Relaxed point defects in MgB7 (Imma)

Each is one defect in a periodic cell, named by the atoms that it adds and removes. Nearby atoms may have rearranged, and its site needn't be the most stable one. Unless it was free, the lattice is the bulk crystal's, which may come from another functional.

One interstitial Mn atom (B112Mg16Mn, charge +2, atomic moments summing to 4.2 μB), loosely relaxed in r2SCAN:
129
Lattice="-5.9571 0 -8.0997 -5.9571 0 8.0997 0 10.4362 0" pbc="T T T"
B -5.964 6.956 -7.9
B -6 8.7 -7.901
B -6.889 5.885 -6.781
B -5.034 5.867 -6.78
B -6.924 9.78 -6.781
B -5.115 9.778 -6.766
B -5.988 0.882 -6.673
B -5.964 4.353 -6.676
Mg -4.491 2.636 -6.046
B -3.968 9.776 -5.316
Mg -6.044 7.81 -5.139
B -5.968 1.479 -4.984
B -5.967 3.755 -4.981
B -7.47 0.816 -4.41
B -4.458 0.836 -4.393
B -7.469 4.408 -4.417
B -4.456 4.397 -4.398
B -8.937 3.487 -3.852
B -8.937 1.741 -3.844
B -2.98 1.749 -3.827
B -2.98 3.481 -3.835
B -7.463 6.031 -3.697
B -4.45 6.027 -3.68
B -7.464 9.624 -3.684
B -4.455 9.624 -3.668
B -5.953 6.684 -3.118
B -5.953 8.962 -3.114
Mg -5.93 2.627 -2.957
B -9.87 0.671 -2.723
B -8.004 0.671 -2.723
B -3.902 0.676 -2.719
B -2.058 0.676 -2.719
B -9.868 4.559 -2.739
B -8.006 4.559 -2.739
B -3.908 4.551 -2.72
B -2.052 4.551 -2.72
B -8.937 6.077 -2.645
B -2.98 6.075 -2.617
B -8.937 9.583 -2.624
B -2.98 9.575 -2.618
Mg -7.44 7.811 -2.067
Mg -4.463 7.818 -2.028
Mg -1.497 7.818 -2.029
B -5.954 6.081 -1.429
B -5.932 9.576 -1.447
B -6.852 0.686 -1.348
B -5.011 0.677 -1.326
B -6.883 4.551 -1.329
B -5.027 4.555 -1.321
Mg -8.937 2.728 -1.199
Mg -2.98 2.633 -1.086
B -8.937 6.668 -0.982
B -2.98 6.691 -0.936
B -8.937 8.901 -0.936
B -2.98 8.961 -0.942
B -10.457 6.023 -0.377
B -7.417 6.023 -0.377
B -4.488 6.034 -0.364
B -1.473 6.033 -0.364
B -10.525 9.62 -0.412
B -7.35 9.62 -0.412
B -4.469 9.627 -0.367
B -1.492 9.627 -0.367
B -5.927 1.755 -0.215
B -5.947 3.486 -0.206
B -5.953 6.956 0.2
B -5.918 8.7 0.199
B -10.508 0.865 0.331
B -7.367 0.865 0.331
B -4.469 0.829 0.359
B -1.491 0.828 0.358
B -10.458 4.389 0.354
B -7.417 4.389 0.354
B -4.486 4.406 0.363
B -1.474 4.406 0.363
B -2.98 1.49 0.938
B -8.937 1.557 0.915
B -8.937 3.741 0.933
B -2.98 3.75 0.938
Mn -8.937 9.905 0.912
Mg -8.937 7.267 1.119
Mg -2.98 7.817 1.085
B -6.884 5.867 1.32
B -5.029 5.885 1.318
B -6.802 9.778 1.334
B -4.993 9.78 1.319
B -5.929 0.883 1.426
B -5.953 4.353 1.423
Mg -4.457 2.619 2.04
Mg -1.503 2.619 2.04
Mg -7.426 2.636 2.054
B -2.98 0.867 2.629
B -8.937 4.339 2.644
B -2.98 4.364 2.615
B -8.937 0.888 2.665
B -3.908 5.887 2.723
B -2.052 5.887 2.723
B -3.901 9.774 2.734
B -2.059 9.774 2.734
B -9.875 5.852 2.752
B -7.999 5.852 2.752
B -7.949 9.776 2.784
Mg -5.873 7.81 2.961
B -5.949 1.478 3.115
B -5.95 3.754 3.118
B -7.459 0.836 3.707
B -4.446 0.816 3.69
B -7.461 4.397 3.701
B -4.448 4.408 3.683
B -2.98 6.957 3.843
B -8.937 6.946 3.855
B -8.937 8.695 3.869
B -2.98 8.7 3.855
B -7.467 6.027 4.419
B -4.454 6.031 4.403
B -7.463 9.624 4.432
B -4.453 9.624 4.416
B -5.964 6.684 4.982
B -5.964 8.962 4.985
Mg -5.987 2.627 5.143
Mg -4.477 7.811 6.033
B -5.963 6.081 6.671
B -5.985 9.576 6.653
B -6.907 0.677 6.773
B -5.066 0.686 6.751
B -6.891 4.555 6.779
B -5.034 4.551 6.77
B -5.99 1.755 7.885
B -5.97 3.486 7.893

One interstitial Mn atom (B112Mg16Mn, charge +4, atomic moments summing to 2.6 μB), loosely relaxed in r2SCAN:
129
Lattice="-5.9571 0 -8.0997 -5.9571 0 8.0997 0 10.4362 0" pbc="T T T"
B -5.958 6.954 -7.9
B -5.992 8.693 -7.902
B -6.89 5.885 -6.782
B -5.032 5.866 -6.775
B -6.912 9.768 -6.779
B -5.089 9.786 -6.798
B -5.983 0.881 -6.678
B -5.968 4.355 -6.676
Mg -4.499 2.652 -6.044
B -3.932 9.782 -5.314
Mg -6.118 7.725 -5.143
B -5.963 1.475 -4.988
B -5.969 3.762 -4.984
B -7.47 0.809 -4.416
B -4.463 0.84 -4.389
B -7.472 4.411 -4.414
B -4.457 4.395 -4.396
B -8.937 1.745 -3.852
B -8.937 3.49 -3.855
B -2.98 1.755 -3.825
B -2.98 3.479 -3.836
B -7.464 6.029 -3.691
B -4.45 6.024 -3.677
B -7.465 9.621 -3.677
B -4.463 9.622 -3.67
B -5.952 6.684 -3.113
B -5.962 8.942 -3.126
Mg -5.928 2.664 -2.955
B -9.872 0.683 -2.726
B -8.002 0.683 -2.726
B -3.902 0.678 -2.72
B -2.059 0.678 -2.72
B -3.909 4.547 -2.718
B -2.05 4.547 -2.718
B -9.869 4.562 -2.736
B -8.006 4.562 -2.736
B -8.937 6.083 -2.641
B -2.98 6.069 -2.617
B -8.937 9.607 -2.611
B -2.98 9.572 -2.613
Mg -7.438 7.799 -2.065
Mg -4.462 7.806 -2.028
Mg -1.498 7.806 -2.028
B -5.932 9.582 -1.462
B -6.852 0.697 -1.361
B -5.953 6.08 -1.425
B -5.015 0.68 -1.327
B -6.885 4.554 -1.328
B -5.026 4.554 -1.32
Mg -8.937 2.772 -1.229
Mg -2.98 2.666 -1.077
B -8.937 6.68 -0.961
B -2.98 6.683 -0.94
B -8.937 8.884 -0.88
B -2.98 8.951 -0.936
B -10.456 6.023 -0.37
B -7.418 6.023 -0.37
B -4.488 6.032 -0.364
B -1.472 6.032 -0.364
B -10.502 9.632 -0.426
B -7.372 9.632 -0.426
B -4.478 9.618 -0.373
B -1.482 9.618 -0.374
B -5.925 1.76 -0.224
B -5.949 3.488 -0.205
B -5.959 6.954 0.2
B -5.925 8.693 0.198
B -10.492 0.876 0.317
B -7.383 0.876 0.317
B -4.474 0.827 0.358
B -1.486 0.827 0.357
B -10.461 4.389 0.355
B -7.413 4.389 0.355
B -4.486 4.406 0.365
B -1.474 4.406 0.365
B -2.98 1.475 0.936
B -8.937 1.567 0.9
B -8.937 3.745 0.933
B -2.98 3.762 0.945
Mn -8.937 9.958 0.924
Mg -2.98 7.773 1.082
Mg -8.937 7.281 1.153
B -6.885 5.867 1.325
B -5.027 5.885 1.317
B -6.828 9.786 1.301
B -5.005 9.768 1.321
B -5.934 0.881 1.422
B -5.949 4.355 1.424
Mg -4.452 2.621 2.041
Mg -1.508 2.621 2.041
Mg -7.418 2.652 2.055
B -2.98 0.861 2.625
B -8.937 4.34 2.649
B -2.98 4.369 2.618
B -8.937 0.889 2.664
B -3.908 5.889 2.727
B -2.052 5.889 2.727
B -3.907 9.764 2.737
B -2.052 9.764 2.737
B -9.877 5.85 2.754
B -7.997 5.85 2.755
B -7.985 9.782 2.786
Mg -5.799 7.725 2.957
B -5.954 1.475 3.112
B -5.948 3.761 3.116
B -7.454 0.84 3.71
B -4.446 0.809 3.683
B -7.46 4.395 3.704
B -4.445 4.411 3.685
B -8.937 6.941 3.858
B -2.98 6.958 3.851
B -8.937 8.684 3.888
B -2.98 8.694 3.863
B -7.467 6.024 4.422
B -4.453 6.029 4.408
B -7.455 9.622 4.43
B -4.452 9.621 4.423
B -5.965 6.684 4.987
B -5.955 8.942 4.973
Mg -5.989 2.664 5.144
Mg -4.479 7.799 6.034
B -5.985 9.582 6.638
B -5.065 0.697 6.738
B -5.964 6.08 6.674
B -6.902 0.679 6.773
B -6.891 4.554 6.78
B -5.032 4.553 6.772
B -5.992 1.76 7.876
B -5.968 3.487 7.894
